Relaxed structures: Pmmn CrSBr(001) on Fd-3m Ge(110)

4 cells of CrSBr(001) on 3 of Ge(110), with [100] along [1-1-2]; the film is strained by +3.2% and −1.7% in the plane and −0.8% along its normal. The learned potential PET-MAD placed the film on the substrate, for up to three pairs of terminations. DFT then relaxed up to 6 Å on each side of the interface, with the rest of the substrate held and the rest of the film rigid, and the same atoms of each slab alone.

The strained slab of Pmmn CrSBr(001) alone (24 Br, 24 Cr and 24 S atoms), relaxed in r2SCAN+rVV10:
72
Lattice="4.0008 5.658 0 -8.0016 5.658 0 0 0 34.56" pbc="T T F"
Br -0.006 2.227 6.567
Br -4.007 5.056 6.566
Br 1.994 5.056 6.567
Br -2.007 7.885 6.566
Cr -1.007 0.813 8.366
Cr -5.008 3.642 8.365
Cr 0.994 3.642 8.366
Cr -3.007 6.471 8.365
S -3.007 2.228 8.731
S -7.008 5.057 8.731
S -1.006 5.057 8.731
S -5.007 7.886 8.731
S -0.006 2.227 9.985
S -4.006 5.056 9.984
S 1.995 5.056 9.985
S -2.006 7.885 9.984
Cr -2.006 3.642 10.346
Cr -6.007 6.471 10.346
Cr -0.006 6.471 10.346
Cr -4.006 9.3 10.346
Br -3.007 2.228 12.136
Br -7.007 5.057 12.136
Br -1.006 5.057 12.136
Br -5.007 7.886 12.136
Br -0.006 2.228 14.518
Br -4.007 5.057 14.518
Br 1.994 5.057 14.518
Br -2.006 7.886 14.518
Cr -1.006 0.813 16.28
Cr -5.007 3.642 16.28
Cr 0.994 3.642 16.28
Cr -3.007 6.471 16.28
S -3.007 2.228 16.681
S -7.007 5.057 16.681
S -1.006 5.057 16.681
S -5.007 7.886 16.681
S -0.006 2.228 17.879
S -4.007 5.057 17.879
S 1.994 5.057 17.879
S -2.006 7.886 17.879
Cr -2.006 3.642 18.28
Cr -6.007 6.471 18.28
Cr -0.006 6.471 18.28
Cr -4.007 9.3 18.28
Br -3.007 2.228 20.042
Br -7.007 5.057 20.042
Br -1.006 5.057 20.042
Br -5.007 7.886 20.042
Br -0.006 2.228 22.424
Br -4.007 5.057 22.424
Br 1.994 5.057 22.424
Br -2.006 7.886 22.424
Cr -1.006 0.813 24.187
Cr -5.007 3.642 24.187
Cr 0.994 3.642 24.187
Cr -3.007 6.471 24.187
S -3.007 2.228 24.588
S -7.007 5.057 24.588
S -1.006 5.057 24.588
S -5.007 7.886 24.588
S -0.006 2.228 25.786
S -4.007 5.057 25.786
S 1.994 5.057 25.786
S -2.006 7.886 25.786
Cr -2.006 3.642 26.186
Cr -6.007 6.471 26.186
Cr -0.006 6.471 26.186
Cr -4.007 9.3 26.186
Br -3.007 2.228 27.949
Br -7.007 5.057 27.949
Br -1.006 5.057 27.949
Br -5.007 7.886 27.949
